Relaxed structures from a DFT study of Ti at the Σ5 (210)[001] symmetric tilt grain boundary in fcc Cu

They can include metastable forms and reference structures, such as a clean host or a free molecule. Learned potentials proposed many of the starting structures, and made any amorphous part.

A periodic cell (Cu179Ti), relaxed in r2SCAN with the first 30 atoms held:
180
Lattice="10.727 0 0 3.5757 7.9954 0 0 0 24.6857" pbc="T T T"
Cu 2.682 3.903 0
Cu 6.257 3.903 0
Cu 9.833 3.903 0
Cu 4.47 7.901 0
Cu 8.045 7.901 0
Cu 11.621 7.901 0
Cu 4.47 2.358 1.133
Cu 8.045 2.358 1.133
Cu 11.621 2.358 1.133
Cu 6.257 6.355 1.133
Cu 9.833 6.355 1.133
Cu 13.409 6.355 1.133
Cu 2.682 0.771 1.672
Cu 6.257 0.771 1.672
Cu 9.833 0.771 1.672
Cu 4.47 4.769 1.672
Cu 8.045 4.769 1.672
Cu 11.621 4.769 1.672
Cu 2.682 0.771 23.013
Cu 6.257 0.771 23.013
Cu 9.833 0.771 23.013
Cu 4.47 4.769 23.013
Cu 8.045 4.769 23.013
Cu 11.621 4.769 23.013
Cu 4.47 2.358 23.553
Cu 8.045 2.358 23.553
Cu 11.621 2.358 23.553
Cu 6.257 6.355 23.553
Cu 9.833 6.355 23.553
Cu 13.409 6.355 23.553
Cu 2.681 3.191 2.56
Cu 6.259 3.192 2.561
Cu 9.833 3.19 2.562
Cu 4.468 7.186 2.56
Cu 8.046 7.189 2.562
Cu 11.622 7.187 2.56
Cu 0.89 1.54 3.398
Cu 4.471 1.545 3.397
Cu 8.047 1.543 3.398
Cu 2.68 5.537 3.4
Cu 6.26 5.539 3.402
Cu 9.832 5.539 3.399
Cu 6.253 7.945 4.148
Cu 4.469 3.949 4.153
Cu 8.048 3.948 4.159
Cu 11.618 3.947 4.155
Cu 9.84 7.946 4.151
Cu 13.406 7.944 4.153
Cu 2.676 2.343 4.956
Cu 6.262 2.343 4.96
Cu 9.833 2.339 4.968
Cu 4.465 6.335 4.961
Cu 8.049 6.34 4.966
Cu 11.62 6.333 4.964
Cu 0.886 0.726 5.772
Cu 4.47 0.728 5.752
Cu 8.051 0.726 5.777
Cu 2.676 4.72 5.78
Cu 6.26 4.721 5.776
Cu 9.834 4.719 5.782
Cu 4.469 3.121 6.547
Cu 6.251 7.111 6.539
Cu 9.841 7.112 6.549
Cu 8.052 3.114 6.562
Cu 11.612 3.115 6.563
Cu 13.405 7.112 6.552
Cu 2.684 1.508 7.337
Cu 6.256 1.507 7.343
Cu 9.827 1.503 7.379
Cu 4.471 5.495 7.362
Cu 8.05 5.49 7.363
Cu 11.612 5.495 7.373
Cu 8.045 7.886 8.123
Cu 2.669 3.887 8.181
Cu 6.27 3.889 8.179
Cu 9.831 3.879 8.223
Cu 4.469 7.9 8.162
Cu 11.618 7.889 8.182
Cu 4.471 2.322 8.914
Cu 11.617 2.301 8.95
Cu 6.262 6.302 8.908
Cu 9.823 6.296 8.926
Cu 13.412 6.292 8.909
Cu 8.045 2.299 8.952
Cu 2.73 0.658 9.704
Cu 6.202 0.651 9.713
Cu 9.833 0.637 9.78
Cu 4.48 4.659 9.761
Cu 8.046 4.66 9.786
Cu 11.607 4.656 9.798
Cu 4.488 7.073 10.622
Cu 8.033 7.112 10.64
Cu 2.674 3.12 10.683
Cu 6.273 3.116 10.694
Cu 11.612 7.046 10.658
Ti 9.819 2.984 11.016
Cu 1.028 1.401 11.171
Cu 7.911 1.372 11.17
Cu 4.464 1.536 11.187
Cu 2.71 5.531 11.189
Cu 6.252 5.542 11.2
Cu 9.806 5.542 11.209
Cu 2.735 0.017 12.348
Cu 9.846 0.126 12.312
Cu 4.473 4.062 12.34
Cu 6.181 0.028 12.351
Cu 7.959 4.181 12.411
Cu 11.696 4.195 12.398
Cu 0.875 1.772 13.403
Cu 8.064 1.763 13.401
Cu 4.459 1.675 13.457
Cu 2.725 5.734 13.458
Cu 6.205 5.704 13.479
Cu 9.833 5.708 13.475
Cu 2.7 3.297 14.035
Cu 6.229 3.28 14.042
Cu 9.833 3.33 13.998
Cu 4.465 7.337 14.023
Cu 11.633 7.306 13.989
Cu 8.028 7.264 14.069
Cu 6.274 0.844 14.874
Cu 2.661 0.862 14.887
Cu 9.829 0.873 14.874
Cu 4.46 4.849 14.922
Cu 8.024 4.852 14.917
Cu 11.643 4.868 14.907
Cu 4.466 2.467 15.737
Cu 8.044 2.478 15.719
Cu 11.617 2.487 15.721
Cu 9.841 6.478 15.744
Cu 13.412 6.492 15.737
Cu 6.238 6.483 15.753
Cu 0.884 0.068 16.495
Cu 4.466 0.057 16.498
Cu 8.051 0.06 16.483
Cu 6.25 4.05 16.506
Cu 2.681 4.052 16.505
Cu 9.833 4.056 16.49
Cu 2.676 1.647 17.303
Cu 6.26 1.641 17.295
Cu 9.831 1.652 17.295
Cu 4.462 5.649 17.317
Cu 8.044 5.648 17.31
Cu 11.625 5.646 17.309
Cu 4.469 3.237 18.123
Cu 8.045 3.241 18.115
Cu 11.618 3.242 18.119
Cu 6.252 7.244 18.128
Cu 9.837 7.241 18.121
Cu 13.405 7.244 18.124
Cu 0.889 0.833 18.898
Cu 4.47 0.832 18.897
Cu 8.046 0.832 18.894
Cu 2.68 4.827 18.903
Cu 6.256 4.83 18.899
Cu 9.832 4.829 18.898
Cu 2.679 2.425 19.714
Cu 6.259 2.425 19.709
Cu 9.832 2.426 19.71
Cu 4.467 6.426 19.719
Cu 8.045 6.427 19.712
Cu 11.621 6.424 19.717
Cu 2.681 0.02 20.529
Cu 6.258 0.018 20.527
Cu 9.831 0.018 20.529
Cu 4.47 4.014 20.528
Cu 8.045 4.015 20.524
Cu 11.618 4.014 20.526
Cu 0.892 1.589 21.28
Cu 4.471 1.589 21.279
Cu 8.045 1.59 21.279
Cu 2.681 5.586 21.281
Cu 6.258 5.588 21.278
Cu 9.832 5.588 21.279
Cu 2.681 3.218 22.123
Cu 6.258 3.218 22.121
Cu 9.832 3.219 22.123
Cu 4.47 7.217 22.125
Cu 8.046 7.216 22.124
Cu 11.621 7.216 22.126

A periodic cell (Cu179Ti), relaxed in r2SCAN with the first 30 atoms held:
180
Lattice="10.727 0 0 3.5757 7.9954 0 0 0 24.6857" pbc="T T T"
Cu 2.682 3.903 0
Cu 6.257 3.903 0
Cu 9.833 3.903 0
Cu 4.47 7.901 0
Cu 8.045 7.901 0
Cu 11.621 7.901 0
Cu 4.47 2.358 1.133
Cu 8.045 2.358 1.133
Cu 11.621 2.358 1.133
Cu 6.257 6.355 1.133
Cu 9.833 6.355 1.133
Cu 13.409 6.355 1.133
Cu 2.682 0.771 1.672
Cu 6.257 0.771 1.672
Cu 9.833 0.771 1.672
Cu 4.47 4.769 1.672
Cu 8.045 4.769 1.672
Cu 11.621 4.769 1.672
Cu 2.682 0.771 23.013
Cu 6.257 0.771 23.013
Cu 9.833 0.771 23.013
Cu 4.47 4.769 23.013
Cu 8.045 4.769 23.013
Cu 11.621 4.769 23.013
Cu 4.47 2.358 23.553
Cu 8.045 2.358 23.553
Cu 11.621 2.358 23.553
Cu 6.257 6.355 23.553
Cu 9.833 6.355 23.553
Cu 13.409 6.355 23.553
Cu 2.682 3.205 2.556
Cu 6.258 3.204 2.557
Cu 9.833 3.205 2.558
Cu 4.47 7.2 2.558
Cu 8.046 7.201 2.559
Cu 11.621 7.202 2.558
Cu 0.894 1.562 3.397
Cu 4.471 1.564 3.399
Cu 8.045 1.564 3.398
Cu 2.681 5.561 3.4
Cu 6.256 5.561 3.401
Cu 9.834 5.562 3.4
Cu 8.044 3.98 4.149
Cu 4.47 3.979 4.151
Cu 11.621 3.978 4.15
Cu 6.256 7.976 4.15
Cu 9.834 7.976 4.15
Cu 13.408 7.976 4.15
Cu 2.681 2.38 4.952
Cu 6.258 2.382 4.96
Cu 9.832 2.379 4.958
Cu 4.467 6.376 4.962
Cu 8.045 6.376 4.962
Cu 11.622 6.376 4.961
Cu 0.89 0.773 5.77
Cu 4.471 0.775 5.768
Cu 8.045 0.774 5.77
Cu 2.686 4.766 5.776
Cu 6.254 4.772 5.777
Cu 9.831 4.768 5.772
Cu 8.044 3.177 6.547
Cu 11.622 3.171 6.548
Cu 6.256 7.172 6.549
Cu 9.836 7.169 6.545
Cu 13.406 7.167 6.549
Cu 4.468 3.171 6.551
Cu 2.68 1.572 7.348
Cu 6.263 1.571 7.358
Cu 9.827 1.572 7.356
Cu 4.466 5.563 7.37
Cu 8.044 5.568 7.363
Cu 11.622 5.553 7.355
Cu 2.679 3.957 8.189
Cu 6.256 3.97 8.173
Cu 9.835 3.964 8.172
Cu 4.457 7.969 8.156
Cu 8.052 7.971 8.155
Cu 11.623 7.959 8.162
Cu 4.474 2.384 8.926
Cu 8.046 2.388 8.93
Cu 11.613 2.384 8.928
Cu 6.249 6.394 8.925
Cu 9.856 6.373 8.916
Cu 13.389 6.366 8.922
Cu 6.279 0.74 9.75
Cu 2.679 0.767 9.747
Cu 9.81 0.744 9.751
Cu 4.465 4.729 9.778
Cu 11.621 4.733 9.785
Cu 8.046 4.769 9.754
Cu 6.291 3.193 10.627
Cu 9.798 3.2 10.643
Cu 4.439 7.174 10.591
Cu 8.068 7.186 10.594
Cu 2.68 3.15 10.718
Cu 11.624 7.172 10.674
Cu 0.837 1.602 11.194
Cu 4.525 1.607 11.195
Cu 8.045 1.586 11.21
Cu 2.687 5.574 11.207
Cu 6.258 5.605 11.2
Cu 9.823 5.597 11.206
Cu 6.234 0.029 12.341
Cu 9.858 0.021 12.342
Ti 2.673 0.102 12.343
Cu 4.512 4.03 12.343
Cu 8.032 4.047 12.342
Cu 11.588 4.041 12.342
Cu 0.836 1.603 13.492
Cu 4.521 1.609 13.492
Cu 8.043 1.589 13.475
Cu 2.685 5.576 13.476
Cu 6.256 5.606 13.485
Cu 9.823 5.599 13.478
Cu 2.679 3.153 13.969
Cu 9.798 3.202 14.04
Cu 11.623 7.174 14.009
Cu 6.288 3.194 14.058
Cu 4.437 7.177 14.092
Cu 8.067 7.186 14.089
Cu 6.278 0.742 14.934
Cu 9.809 0.746 14.934
Cu 2.679 0.767 14.941
Cu 4.463 4.731 14.908
Cu 11.62 4.735 14.899
Cu 8.045 4.77 14.93
Cu 4.473 2.387 15.76
Cu 8.044 2.391 15.755
Cu 11.612 2.387 15.757
Cu 6.248 6.394 15.76
Cu 9.855 6.376 15.769
Cu 13.388 6.368 15.762
Cu 2.676 3.958 16.497
Cu 6.255 3.971 16.511
Cu 9.834 3.965 16.511
Cu 4.456 7.971 16.529
Cu 8.051 7.972 16.529
Cu 11.622 7.96 16.522
Cu 2.679 1.573 17.337
Cu 6.262 1.573 17.327
Cu 9.825 1.574 17.329
Cu 4.465 5.565 17.315
Cu 8.044 5.57 17.322
Cu 11.622 5.554 17.33
Cu 4.467 3.172 18.134
Cu 8.044 3.179 18.138
Cu 11.621 3.172 18.138
Cu 6.255 7.174 18.136
Cu 9.835 7.171 18.14
Cu 13.405 7.168 18.137
Cu 0.89 0.774 18.916
Cu 4.47 0.775 18.916
Cu 8.045 0.774 18.915
Cu 2.685 4.765 18.91
Cu 6.253 4.773 18.908
Cu 9.83 4.768 18.913
Cu 2.68 2.38 19.733
Cu 6.258 2.383 19.724
Cu 9.831 2.379 19.727
Cu 4.467 6.377 19.722
Cu 8.045 6.377 19.723
Cu 11.621 6.375 19.724
Cu 4.47 3.979 20.535
Cu 8.044 3.98 20.536
Cu 11.62 3.978 20.535
Cu 6.257 7.976 20.535
Cu 9.833 7.977 20.535
Cu 13.408 7.976 20.536
Cu 0.893 1.562 21.289
Cu 4.471 1.563 21.287
Cu 8.044 1.563 21.288
Cu 2.681 5.56 21.285
Cu 6.257 5.561 21.284
Cu 9.834 5.562 21.285
Cu 2.682 3.205 22.13
Cu 6.257 3.204 22.128
Cu 9.832 3.204 22.128
Cu 4.469 7.2 22.127
Cu 8.045 7.201 22.127
Cu 11.621 7.201 22.128

A periodic cell (Cu179Ti), relaxed in r2SCAN with the first 30 atoms held:
180
Lattice="10.727 0 0 3.5757 7.9954 0 0 0 24.6857" pbc="T T T"
Cu 2.682 3.903 0
Cu 6.257 3.903 0
Cu 9.833 3.903 0
Cu 4.47 7.901 0
Cu 8.045 7.901 0
Cu 11.621 7.901 0
Cu 4.47 2.358 1.133
Cu 8.045 2.358 1.133
Cu 11.621 2.358 1.133
Cu 6.257 6.355 1.133
Cu 9.833 6.355 1.133
Cu 13.409 6.355 1.133
Cu 2.682 0.771 1.672
Cu 6.257 0.771 1.672
Cu 9.833 0.771 1.672
Cu 4.47 4.769 1.672
Cu 8.045 4.769 1.672
Cu 11.621 4.769 1.672
Cu 2.682 0.771 23.013
Cu 6.257 0.771 23.013
Cu 9.833 0.771 23.013
Cu 4.47 4.769 23.013
Cu 8.045 4.769 23.013
Cu 11.621 4.769 23.013
Cu 4.47 2.358 23.553
Cu 8.045 2.358 23.553
Cu 11.621 2.358 23.553
Cu 6.257 6.355 23.553
Cu 9.833 6.355 23.553
Cu 13.409 6.355 23.553
Cu 2.681 3.208 2.552
Cu 6.257 3.207 2.559
Cu 9.834 3.205 2.559
Cu 4.469 7.204 2.56
Cu 8.045 7.201 2.561
Cu 11.622 7.203 2.558
Cu 0.892 1.566 3.401
Cu 4.47 1.566 3.399
Cu 8.045 1.567 3.399
Cu 2.687 5.562 3.4
Cu 6.253 5.566 3.402
Cu 9.831 5.563 3.398
Cu 8.043 3.986 4.149
Cu 4.468 3.98 4.155
Cu 11.622 3.983 4.154
Cu 6.257 7.98 4.156
Cu 9.834 7.98 4.15
Cu 13.407 7.979 4.154
Cu 2.681 2.387 4.949
Cu 6.258 2.385 4.961
Cu 9.831 2.386 4.959
Cu 4.469 6.382 4.969
Cu 8.043 6.384 4.964
Cu 11.622 6.377 4.953
Cu 0.887 0.781 5.774
Cu 4.472 0.781 5.773
Cu 8.046 0.783 5.773
Cu 2.68 4.772 5.783
Cu 6.254 4.779 5.777
Cu 9.835 4.775 5.772
Cu 8.045 3.184 6.548
Cu 9.85 7.172 6.54
Cu 13.394 7.171 6.545
Cu 4.47 3.181 6.555
Cu 11.619 3.179 6.554
Cu 6.25 7.185 6.56
Cu 2.683 1.583 7.355
Cu 6.259 1.575 7.359
Cu 9.826 1.579 7.363
Cu 4.457 5.566 7.374
Cu 8.05 5.588 7.354
Cu 11.624 5.573 7.368
Cu 2.68 3.962 8.196
Cu 6.271 3.982 8.163
Cu 9.819 3.994 8.161
Cu 4.445 7.965 8.169
Cu 8.067 7.969 8.169
Cu 11.619 7.981 8.173
Cu 4.496 2.425 8.946
Cu 8.043 2.413 8.931
Cu 11.593 2.407 8.938
Cu 6.253 6.37 8.918
Cu 9.84 6.398 8.942
Cu 13.399 6.393 8.943
Ti 2.685 0.76 9.846
Cu 6.261 0.781 9.769
Cu 9.819 0.769 9.774
Cu 4.458 4.78 9.798
Cu 8.053 4.795 9.775
Cu 11.617 4.759 9.763
Cu 9.807 3.225 10.635
Cu 6.283 3.263 10.649
Cu 11.609 7.215 10.65
Cu 2.678 3.22 10.711
Cu 4.407 7.191 10.72
Cu 8.112 7.203 10.726
Cu 8.036 1.63 11.215
Cu 2.622 5.617 11.232
Cu 9.876 5.595 11.228
Cu 6.265 5.683 11.211
Cu 0.814 1.65 11.258
Cu 4.552 1.67 11.261
Cu 4.474 4.084 12.345
Cu 8.048 4.058 12.343
Cu 2.682 0.057 12.398
Cu 6.284 0.052 12.371
Cu 9.802 0.061 12.37
Cu 11.608 4.028 12.367
Cu 0.905 1.572 13.515
Cu 4.455 1.57 13.513
Cu 8.043 1.591 13.484
Cu 2.675 5.582 13.492
Cu 6.261 5.573 13.48
Cu 9.832 5.578 13.49
Cu 2.685 3.173 14.028
Cu 6.25 3.167 14.008
Cu 9.832 3.164 14.025
Cu 4.465 7.162 14.038
Cu 8.049 7.161 14.038
Cu 11.617 7.171 14.042
Cu 6.26 0.746 14.923
Cu 9.826 0.738 14.923
Cu 4.47 4.734 14.913
Cu 8.043 4.731 14.914
Cu 11.618 4.731 14.921
Cu 2.68 0.737 14.953
Cu 4.471 2.383 15.767
Cu 8.041 2.379 15.757
Cu 11.618 2.38 15.77
Cu 6.255 6.373 15.752
Cu 9.835 6.377 15.758
Cu 13.405 6.376 15.76
Cu 2.682 3.961 16.51
Cu 6.257 3.96 16.507
Cu 9.828 3.961 16.51
Cu 4.463 7.957 16.517
Cu 8.05 7.958 16.514
Cu 11.619 7.96 16.517
Cu 2.683 1.567 17.334
Cu 6.257 1.564 17.327
Cu 9.829 1.565 17.325
Cu 4.468 5.559 17.32
Cu 8.045 5.562 17.32
Cu 11.619 5.56 17.323
Cu 4.471 3.171 18.139
Cu 8.043 3.171 18.135
Cu 11.619 3.172 18.138
Cu 6.257 7.167 18.132
Cu 9.833 7.166 18.137
Cu 13.407 7.167 18.138
Cu 0.892 0.77 18.912
Cu 4.469 0.769 18.912
Cu 8.045 0.769 18.913
Cu 2.682 4.767 18.91
Cu 6.257 4.767 18.908
Cu 9.831 4.767 18.91
Cu 2.681 2.379 19.727
Cu 6.258 2.377 19.725
Cu 9.832 2.377 19.724
Cu 4.47 6.374 19.723
Cu 8.044 6.374 19.723
Cu 11.62 6.373 19.725
Cu 4.471 3.977 20.534
Cu 8.045 3.977 20.534
Cu 11.62 3.977 20.536
Cu 6.258 7.975 20.534
Cu 9.833 7.974 20.534
Cu 13.408 7.974 20.535
Cu 0.894 1.561 21.286
Cu 4.471 1.561 21.286
Cu 8.045 1.561 21.287
Cu 2.683 5.558 21.287
Cu 6.258 5.56 21.285
Cu 9.833 5.558 21.287
Cu 2.683 3.202 22.127
Cu 6.258 3.203 22.126
Cu 9.832 3.201 22.126
Cu 4.47 7.2 22.126
Cu 8.045 7.2 22.126
Cu 11.621 7.199 22.126

A periodic cell (Cu179Ti), relaxed in r2SCAN with the first 30 atoms held:
180
Lattice="10.727 0 0 3.5757 7.9954 0 0 0 24.6857" pbc="T T T"
Cu 2.682 3.903 0
Cu 6.257 3.903 0
Cu 9.833 3.903 0
Cu 4.47 7.901 0
Cu 8.045 7.901 0
Cu 11.621 7.901 0
Cu 4.47 2.358 1.133
Cu 8.045 2.358 1.133
Cu 11.621 2.358 1.133
Cu 6.257 6.355 1.133
Cu 9.833 6.355 1.133
Cu 13.409 6.355 1.133
Cu 2.682 0.771 1.672
Cu 6.257 0.771 1.672
Cu 9.833 0.771 1.672
Cu 4.47 4.769 1.672
Cu 8.045 4.769 1.672
Cu 11.621 4.769 1.672
Cu 2.682 0.771 23.013
Cu 6.257 0.771 23.013
Cu 9.833 0.771 23.013
Cu 4.47 4.769 23.013
Cu 8.045 4.769 23.013
Cu 11.621 4.769 23.013
Cu 4.47 2.358 23.553
Cu 8.045 2.358 23.553
Cu 11.621 2.358 23.553
Cu 6.257 6.355 23.553
Cu 9.833 6.355 23.553
Cu 13.409 6.355 23.553
Cu 2.685 3.199 2.557
Cu 6.257 3.2 2.557
Cu 9.83 3.198 2.559
Cu 4.469 7.199 2.562
Cu 8.041 7.196 2.555
Cu 11.626 7.194 2.557
Cu 0.894 1.557 3.402
Cu 4.472 1.557 3.398
Cu 8.043 1.554 3.4
Cu 2.685 5.555 3.4
Cu 6.256 5.559 3.4
Cu 9.83 5.555 3.399
Cu 8.04 3.97 4.147
Cu 11.621 3.976 4.128
Cu 9.832 7.959 4.137
Cu 4.474 3.972 4.151
Cu 6.257 7.971 4.156
Cu 13.41 7.968 4.158
Cu 2.689 2.373 4.955
Cu 6.259 2.37 4.962
Cu 9.823 2.369 4.955
Cu 4.472 6.37 4.966
Cu 8.045 6.363 4.962
Cu 11.618 6.362 4.965
Cu 8.022 0.747 5.764
Cu 0.889 0.771 5.785
Cu 4.496 0.752 5.76
Cu 2.687 4.765 5.768
Cu 6.26 4.759 5.777
Cu 9.824 4.759 5.766
Cu 4.48 3.153 6.549
Cu 11.621 3.175 6.514
Cu 6.264 7.168 6.546
Cu 8.036 3.158 6.552
Cu 9.832 7.154 6.56
Cu 13.401 7.151 6.555
Cu 2.713 1.546 7.341
Cu 9.801 1.542 7.343
Cu 6.257 1.556 7.379
Cu 4.493 5.549 7.354
Cu 11.614 5.545 7.373
Cu 8.029 5.567 7.362
Cu 2.712 3.987 8.161
Cu 6.259 3.952 8.188
Cu 9.8 3.985 8.161
Cu 4.473 7.919 8.171
Cu 11.614 7.947 8.189
Cu 8.047 7.951 8.186
Cu 4.454 2.377 8.943
Cu 8.059 2.377 8.943
Ti 11.621 2.376 8.947
Cu 6.264 6.363 8.941
Cu 9.823 6.384 8.95
Cu 13.41 6.373 8.936
Cu 2.702 0.713 9.799
Cu 6.255 0.747 9.787
Cu 9.811 0.708 9.799
Cu 4.467 4.738 9.785
Cu 8.046 4.74 9.786
Cu 11.619 4.788 9.785
Cu 2.683 3.184 10.711
Cu 6.254 3.18 10.668
Cu 9.831 3.177 10.706
Cu 4.476 7.164 10.664
Cu 8.059 7.165 10.696
Cu 11.596 7.185 10.708
Cu 4.47 1.596 11.22
Cu 8.039 1.608 11.223
Cu 2.682 5.6 11.216
Cu 6.259 5.585 11.218
Cu 9.826 5.571 11.225
Cu 0.894 1.538 11.269
Cu 9.823 0.05 12.362
Cu 2.691 0.052 12.364
Cu 6.251 0.063 12.355
Cu 11.624 4.038 12.356
Cu 4.485 4.072 12.364
Cu 8.021 4.062 12.369
Cu 0.892 1.624 13.527
Cu 4.474 1.622 13.486
Cu 8.035 1.616 13.488
Cu 2.681 5.614 13.482
Cu 6.254 5.63 13.487
Cu 9.831 5.61 13.486
Cu 2.691 3.208 14.032
Cu 6.254 3.211 14.042
Cu 9.821 3.204 14.034
Cu 4.464 7.21 14.028
Cu 8.051 7.206 14.032
Cu 11.614 7.199 14.025
Cu 2.688 0.773 14.92
Cu 6.256 0.771 14.92
Cu 9.823 0.768 14.918
Cu 4.471 4.775 14.919
Cu 8.038 4.773 14.918
Cu 11.621 4.762 14.909
Cu 4.47 2.409 15.761
Cu 8.041 2.409 15.761
Cu 11.62 2.416 15.773
Cu 6.256 6.409 15.759
Cu 9.832 6.404 15.754
Cu 13.407 6.404 15.754
Cu 2.684 3.988 16.512
Cu 6.255 3.989 16.516
Cu 9.829 3.991 16.509
Cu 4.468 7.986 16.51
Cu 8.045 7.985 16.513
Cu 11.619 7.982 16.509
Cu 2.682 1.587 17.323
Cu 6.257 1.586 17.323
Cu 9.831 1.587 17.32
Cu 4.469 5.587 17.322
Cu 8.044 5.586 17.322
Cu 11.62 5.582 17.317
Cu 4.47 3.191 18.137
Cu 8.045 3.192 18.137
Cu 11.619 3.193 18.138
Cu 6.258 7.189 18.137
Cu 9.833 7.187 18.134
Cu 13.407 7.187 18.134
Cu 0.893 0.788 18.91
Cu 4.47 0.788 18.91
Cu 8.044 0.787 18.909
Cu 2.682 4.787 18.909
Cu 6.257 4.786 18.911
Cu 9.832 4.785 18.91
Cu 2.681 2.392 19.724
Cu 6.257 2.391 19.724
Cu 9.833 2.391 19.724
Cu 4.47 6.39 19.723
Cu 8.046 6.389 19.724
Cu 11.619 6.387 19.721
Cu 4.469 3.99 20.534
Cu 8.045 3.989 20.535
Cu 11.621 3.989 20.534
Cu 6.258 7.987 20.534
Cu 9.833 7.987 20.533
Cu 13.408 7.986 20.533
Cu 0.894 1.57 21.285
Cu 4.469 1.571 21.285
Cu 8.046 1.57 21.285
Cu 2.682 5.568 21.284
Cu 6.259 5.568 21.285
Cu 9.834 5.567 21.285
Cu 2.681 3.208 22.127
Cu 6.258 3.208 22.127
Cu 9.833 3.207 22.127
Cu 4.47 7.205 22.126
Cu 8.046 7.205 22.126
Cu 11.62 7.204 22.125

A periodic cell (Cu180Ti), relaxed in r2SCAN with the first 30 atoms held:
181
Lattice="10.727 0 0 3.5757 7.9954 0 0 0 24.6857" pbc="T T T"
Cu 2.682 3.903 0
Cu 6.257 3.903 0
Cu 9.833 3.903 0
Cu 4.47 7.901 0
Cu 8.045 7.901 0
Cu 11.621 7.901 0
Cu 4.47 2.358 1.133
Cu 8.045 2.358 1.133
Cu 11.621 2.358 1.133
Cu 6.257 6.355 1.133
Cu 9.833 6.355 1.133
Cu 13.409 6.355 1.133
Cu 2.682 0.771 1.672
Cu 6.257 0.771 1.672
Cu 9.833 0.771 1.672
Cu 4.47 4.769 1.672
Cu 8.045 4.769 1.672
Cu 11.621 4.769 1.672
Cu 2.682 0.771 23.013
Cu 6.257 0.771 23.013
Cu 9.833 0.771 23.013
Cu 4.47 4.769 23.013
Cu 8.045 4.769 23.013
Cu 11.621 4.769 23.013
Cu 4.47 2.358 23.553
Cu 8.045 2.358 23.553
Cu 11.621 2.358 23.553
Cu 6.257 6.355 23.553
Cu 9.833 6.355 23.553
Cu 13.409 6.355 23.553
Cu 2.681 3.204 2.548
Cu 6.258 3.202 2.547
Cu 9.835 3.202 2.546
Cu 4.471 7.199 2.545
Cu 8.045 7.198 2.547
Cu 11.621 7.198 2.551
Cu 0.896 1.559 3.386
Cu 4.466 1.559 3.386
Cu 8.046 1.56 3.377
Cu 2.682 5.556 3.392
Cu 6.258 5.551 3.387
Cu 9.833 5.552 3.392
Cu 4.467 3.969 4.135
Cu 8.048 3.965 4.139
Cu 11.62 3.973 4.14
Cu 6.255 7.966 4.127
Cu 9.828 7.967 4.127
Cu 13.415 7.968 4.127
Cu 2.678 2.372 4.94
Cu 6.253 2.368 4.934
Cu 9.839 2.372 4.937
Cu 4.476 6.364 4.937
Cu 8.039 6.359 4.935
Cu 11.62 6.366 4.944
Cu 0.901 0.764 5.747
Cu 4.455 0.756 5.739
Cu 8.051 0.766 5.709
Cu 6.258 4.744 5.746
Cu 2.683 4.761 5.758
Cu 9.829 4.753 5.762
Cu 8.045 3.139 6.532
Cu 4.465 3.153 6.523
Cu 11.624 3.166 6.535
Cu 6.257 7.152 6.517
Cu 9.814 7.15 6.502
Cu 13.428 7.154 6.507
Cu 6.24 1.541 7.304
Cu 2.679 1.559 7.334
Cu 9.85 1.557 7.326
Cu 4.496 5.538 7.328
Cu 8.022 5.532 7.322
Cu 11.617 5.555 7.344
Cu 11.617 7.969 8.017
Cu 6.259 3.918 8.14
Cu 9.817 3.938 8.148
Cu 2.693 3.955 8.141
Cu 4.493 7.947 8.132
Cu 8.025 7.94 8.124
Cu 4.482 2.349 8.893
Cu 8.021 2.316 8.905
Cu 11.624 2.376 8.915
Cu 6.265 6.346 8.909
Cu 9.771 6.345 8.864
Cu 13.463 6.348 8.863
Cu 2.689 0.739 9.723
Cu 6.212 0.734 9.717
Cu 9.867 0.722 9.707
Cu 4.513 4.696 9.733
Cu 8.007 4.688 9.726
Cu 11.612 4.727 9.743
Cu 11.613 7.195 10.243
Cu 9.788 3.109 10.575
Cu 2.71 3.153 10.567
Cu 4.522 7.144 10.586
Cu 8.002 7.166 10.605
Cu 6.268 3.118 10.672
Cu 0.916 1.539 11.187
Cu 8.048 1.473 11.197
Cu 4.441 1.567 11.202
Cu 6.27 5.537 11.207
Cu 9.736 5.536 11.16
Cu 2.766 5.558 11.162
Cu 6.159 0.047 12.341
Cu 9.935 0.025 12.341
Cu 8.07 3.929 12.343
Ti 11.608 3.916 12.344
Cu 4.452 3.978 12.341
Cu 11.609 6.442 12.343
Cu 6.252 7.981 12.342
Cu 0.913 1.536 13.496
Cu 8.047 1.474 13.487
Cu 4.442 1.567 13.483
Cu 6.268 5.536 13.478
Cu 9.736 5.535 13.525
Cu 2.762 5.557 13.528
Cu 6.268 3.118 14.012
Cu 2.709 3.149 14.119
Cu 9.786 3.11 14.109
Cu 4.52 7.142 14.097
Cu 8.002 7.165 14.077
Cu 11.613 7.195 14.443
Cu 11.611 4.727 14.946
Cu 2.688 0.737 14.96
Cu 6.213 0.734 14.967
Cu 9.867 0.722 14.978
Cu 4.512 4.696 14.953
Cu 8.006 4.688 14.959
Cu 4.482 2.349 15.792
Cu 8.021 2.316 15.779
Cu 11.624 2.374 15.771
Cu 6.264 6.347 15.775
Cu 9.77 6.346 15.821
Cu 13.462 6.349 15.824
Cu 6.259 3.916 16.544
Cu 9.815 3.938 16.538
Cu 2.692 3.954 16.543
Cu 4.493 7.945 16.552
Cu 8.025 7.939 16.559
Cu 11.615 7.969 16.669
Cu 11.616 5.555 17.342
Cu 6.24 1.54 17.38
Cu 2.679 1.559 17.35
Cu 9.849 1.556 17.359
Cu 4.495 5.538 17.358
Cu 8.021 5.532 17.363
Cu 11.623 3.166 18.148
Cu 8.044 3.139 18.154
Cu 4.465 3.153 18.163
Cu 6.257 7.152 18.168
Cu 9.813 7.15 18.185
Cu 13.428 7.154 18.179
Cu 0.901 0.764 18.938
Cu 4.454 0.756 18.946
Cu 6.258 4.742 18.939
Cu 2.682 4.76 18.927
Cu 9.83 4.752 18.924
Cu 8.051 0.765 18.978
Cu 2.678 2.372 19.744
Cu 9.839 2.371 19.747
Cu 4.476 6.363 19.747
Cu 11.619 6.367 19.741
Cu 6.252 2.366 19.752
Cu 8.039 6.358 19.751
Cu 8.048 3.963 20.548
Cu 11.622 3.972 20.545
Cu 4.465 3.97 20.55
Cu 6.255 7.966 20.557
Cu 9.827 7.967 20.56
Cu 13.416 7.968 20.558
Cu 0.897 1.559 21.299
Cu 4.465 1.559 21.3
Cu 8.046 1.559 21.309
Cu 6.257 5.549 21.299
Cu 2.682 5.555 21.293
Cu 9.834 5.551 21.294
Cu 2.68 3.204 22.138
Cu 6.257 3.2 22.138
Cu 9.835 3.202 22.137
Cu 4.47 7.197 22.14
Cu 8.044 7.198 22.139
Cu 11.621 7.197 22.135
